Trigonal NiAlAsSe from first principles

This crystal was modelled from ZnAlAsSe (R3m; itself a constructed crystal) by replacing Zn by Ni.

Method
PBEsol: plane-wave DFT (our DFT code), gave the structure
PET-OMat-S: machine-learned potential, relaxed for itself
r2SCAN: meta-GGA DFT (our DFT code), relaxed for itself
BEEF-vdW: plane-wave DFT (VASP), relaxed for itself

Computing times, on virtual CPUs of a shared AMD EPYC server
Method | k-points | One run
PBEsol (our DFT code) | 10×10×10 | 44 s on 1 CPU
BEEF-vdW (VASP) | 10×10×10 | not given
r2SCAN (our DFT code) | 10×10×10 | 56 s on 1 CPU
HISS (our DFT code) | 6×6×6 | 2.4 min on 2 CPUs
HSE06 (VASP) | 6×6×6 | not given
RPA@r2SCAN (VASP) | n/a | not given
PET-OMat-S | n/a | 1.5 s on 1 CPU
PBEsol+DMFT (w2dynamics) | 10×10×10 | not given
One run is the wall time to compute the 4-atom cell from scratch, at fixed geometry with those k-points, plus any analysis of its bands, orbitals and charges, which differs between methods. The RPA's time for a cell covers about twenty starts of its program, on the primitive cell and several k-meshes, which count as one run. DMFT's k-points and times are for primitive cells, which can have fewer atoms, and one run covers its bands and all the iterations of its loop.

The properties listed below are for a state with no moment on Ni. The Fermi velocity is from interpolated bands, which at times puts it 10 to 20% too low. BEEF-vdW is a GGA with nonlocal correlation for dispersion forces, fitted with surface chemistry in mind. The density of states is a broadened average over interpolated bands, and can be 20% or more from the value at the Fermi level itself.

Structure
The crystal is trigonal (R3m). Its primitive cell in extended XYZ format, in Å:
4
Lattice="1.9757 3.422 0 -1.9757 3.422 0 0 -2.2814 5.9517" pbc="T T T"
Al 0 2.281 3.009
Ni 0 0 0.202
As 0 4.563 3.844
Se 0 2.281 0.566

Properties
Property | PBEsol | PET-OMat-S | r2SCAN | BEEF-vdW
Formation energy (eV/atom) | −0.250 | −0.287 | −0.357 | −0.270
Volume per atom (Å³) | 20.12 | 21.01 | 20.52 | 21.54
Bulk modulus (GPa) | n/a | 70 | 77 | n/a
Density of states at E_F (states/eV per atom) | 0.69 | n/a | 0.74 | 0.83
Shear modulus (GPa) | n/a | 19 | 20 | n/a
Debye temperature from elasticity (K) | n/a | 244 | 250 | n/a
Highest phonon at Γ (cm⁻¹) | 356 | 344 | 365 | n/a
Mean Fermi velocity (10⁵ m/s) | 4.2 | n/a | 3.9 | 3.6

It has no band gap in PBEsol. Dynamical mean-field theory (PBEsol+DMFT in w2dynamics; U = 8.5 eV and J = 0.93 eV on Ni d; a static U of 2 eV on As p and 3 eV on Se p) describes the paramagnet at 600 K. Such results depend on U and J, and some true Mott insulators stay metals. The paramagnet is a Fermi liquid. It has a mass enhancement of 1.5 and no large unscreened d moment.

Stability
At 0 K, PBEsol finds no imaginary vibration at the zone centre. The RPA's numerical error is about 5 meV per atom in a crystal with a clear gap and 15 in one without, or at times three times that, so it doesn't resolve smaller differences. Its formation energies count from magnetic elements whose own energies can be 0.1 to 0.2 eV per atom off. In RPA@r2SCAN (VASP), at the PBEsol geometry and so with some strain energy, this crystal's formation energy from the elements is −0.344 eV/atom.